Relaxed structures from a DFT study of the reaction O-HfCl3* + H2S → O-HfCl2(SH)* + HCl (co-reactant's ligand exchange; following O-H* + HfCl4 → O-HfCl3* + HCl; the grafted Hf is bonded to one O and one OH of the surface) on α-cristobalite SiO2(101) with 4.9 single silanols per nm²

They can include metastable forms and reference structures, such as a clean host or a free molecule. Learned potentials proposed many of the starting structures, and made any amorphous part.

A slab (Cl2H16HfO64SSi32), relaxed in r2SCAN+rVV10 with the first 40 atoms held:
116
Lattice="12.8567 0 0 -2.0524 12.6918 0 0 0 25" pbc="T T F"
H 7.08 2.814 6
H 3.353 5.987 6
H -0.375 9.16 6
H 8.755 12.333 6
H 1.73 0.184 6.474
H 10.859 3.357 6.474
H 7.132 6.53 6.474
H 3.405 9.703 6.474
O 5.86 1.102 7.332
O 2.133 4.275 7.332
O 11.262 7.448 7.332
O 7.535 10.621 7.332
Si 6.589 2.542 7.355
Si 2.862 5.715 7.355
Si -0.866 8.888 7.355
Si 8.264 12.061 7.355
Si 2.254 0.295 7.843
O 9.267 0.518 7.774
Si 11.383 3.467 7.843
O 5.539 3.691 7.774
Si 7.656 6.64 7.843
O 1.812 6.864 7.774
Si 3.929 9.813 7.843
O 10.941 10.037 7.774
O 0 2.816 7.898
O 9.129 5.989 7.898
O 5.402 9.162 7.898
O 1.675 12.335 7.898
Si 5.232 0.017 8.345
O 2.383 1.84 8.29
Si 1.505 3.19 8.345
O 11.512 5.013 8.29
Si 10.634 6.363 8.345
O 7.785 8.186 8.29
Si 6.907 9.536 8.345
O 4.058 11.358 8.29
O 7.806 2.577 8.414
O 4.078 5.75 8.414
O 0.351 8.923 8.414
O 9.481 12.096 8.414
Si 9.101 1.718 8.847
Si 5.379 4.895 8.847
Si 10.776 11.24 8.85
O 10.408 2.669 8.864
O 6.682 5.847 8.866
Si 1.648 8.067 8.86
O 2.956 9.015 8.863
O -0.771 12.188 8.865
O 5.292 0.647 9.832
O 1.567 3.785 9.847
O 10.648 6.989 9.832
O 6.948 10.156 9.829
O 8.859 1.128 10.328
O 5.18 4.322 10.345
O 10.541 10.689 10.347
O 1.436 7.535 10.372
O 0.085 2.087 11.196
O 1.878 11.537 11.151
Si 4.665 0.282 11.265
Si 0.901 3.48 11.283
O 9.279 5.282 11.276
Si 10.037 6.714 11.301
O 5.545 8.444 11.255
Si 6.327 9.862 11.283
O 5.282 11.044 11.635
O 3.581 1.426 11.654
O -0.083 4.694 11.655
O 9.013 7.897 11.69
Si 9.404 1.295 11.84
Si 5.708 4.489 11.865
Si 1.945 7.668 11.908
Si 11.079 10.847 11.863
O 10.866 0.624 11.957
O 7.175 3.86 12.047
O 3.431 7.059 12.039
O -0.297 10.215 11.958
O 9.555 2.848 12.245
Si 12.375 1.062 12.323
O 5.776 6.027 12.334
Si 1.222 10.603 12.309
O -1.654 12.397 12.323
O 5.795 0.305 12.42
O 2.058 3.391 12.43
Si 8.716 4.225 12.374
O 11.236 6.712 12.383
Si 4.966 7.424 12.38
O 2.035 9.212 12.404
O 7.49 9.885 12.396
Si 3.435 2.618 12.715
O 8.382 0.521 12.825
O 4.671 3.641 12.792
Si -0.328 5.833 12.785
Si 8.816 9.052 12.819
O 10.091 10.043 12.846
Si 5.098 12.171 12.775
O 0.949 6.823 12.857
O 12.471 1.855 13.736
O 1.318 11.479 13.672
O 8.809 4.84 13.866
O 5.203 8.039 13.862
H 4.968 8.956 14.048
O 3.417 1.895 14.233
H 9.678 5.049 14.228
O -0.655 5.113 14.202
O 4.936 11.35 14.167
H -0.456 4.171 14.264
O 8.668 8.448 14.306
H -0.016 1.387 14.506
H 7.861 7.967 14.509
H 3.98 2.395 14.844
H 4.836 11.854 14.984
Hf 1.426 12.462 15.311
S 1.361 0.709 16.13
Cl 5.495 0.819 16.074
Cl 1.504 10.66 16.773
H -1.105 12.309 16.796
